Relaxed crystal structures

KAgV2O6 (C2/c), relaxed in r2SCAN:
{"group": "C2/c", "cell": {"a": 10.674, "b": 10.016, "c": 5.789, "beta": 103.68}, "sites": [["K", "4e", 0, 0.1985, 0.25], ["Ag", "4e", 0, 0.5957, 0.25], ["V", "8f", 0.2114, 0.0862, 0.7752], ["O", "8f", 0.1291, 0.4143, 0.1567], ["O", "8f", 0.1552, 0.2381, 0.7146], ["O", "8f", 0.152, 0.014, 0.0138]]}

K3VO4 (Cmc21), relaxed in r2SCAN:
{"group": "Cmc2_1", "cell": {"a": 8.694, "b": 7.808, "c": 8.597}, "sites": [["V", "4a", 0, 0.2592, 0], ["K", "4a", 0, 0.1864, 0.4768], ["K", "8b", 0.2844, 0.033, 0.2263], ["O", "4a", 0, 0.1807, 0.1859], ["O", "4a", 0, 0.4791, 1], ["O", "8b", 0.1641, 0.1897, 0.9091]]}

K3VO4 (P21/m), relaxed in r2SCAN:
{"group": "P2_1/m", "cell": {"a": 6.029, "b": 7.98, "c": 6.107, "beta": 100.43}, "sites": [["K", "2e", 0.1897, 0.25, 0.1431], ["K", "4f", 0.2918, 0.5081, 0.7037], ["V", "2e", 0.7151, 0.25, 0.7511], ["O", "2e", 0.5122, 0.25, 0.5144], ["O", "2e", 0.5783, 0.25, 0.9767], ["O", "4f", 0.1235, 0.5739, 0.2498]]}

K3VO4 (Pmn21), relaxed in r2SCAN:
{"group": "Pmn2_1", "cell": {"a": 8.12, "b": 6.016, "c": 5.929}, "sites": [["V", "2a", 0, 0.7127, 0.75], ["K", "2a", 0, 0.1919, 0.2605], ["K", "4b", 0.2553, 0.2934, 0.7706], ["O", "2a", 0, 0.5217, 0.5349], ["O", "2a", 0, 0.562, -0.0029], ["O", "4b", 0.1752, 0.8693, 0.7278]]}

K3VO4 (P-1), relaxed in r2SCAN:
{"group": "P-1", "cell": {"a": 6.118, "b": 6.145, "c": 7.745, "alpha": 90.24, "beta": 97.96, "gamma": 99.12}, "sites": [["K", "2i", 0.2226, 0.3021, 0.0209], ["K", "2i", 0.2255, 0.288, 0.5189], ["K", "2i", 0.2769, 0.8391, 0.8015], ["V", "2i", 0.2317, 0.7538, 0.2794], ["O", "2i", 0.0339, 0.5224, 0.2341], ["O", "2i", 0.0958, 0.9779, 0.2411], ["O", "2i", 0.3437, 0.7435, 0.4918], ["O", "2i", 0.436, 0.7507, 0.1457]]}
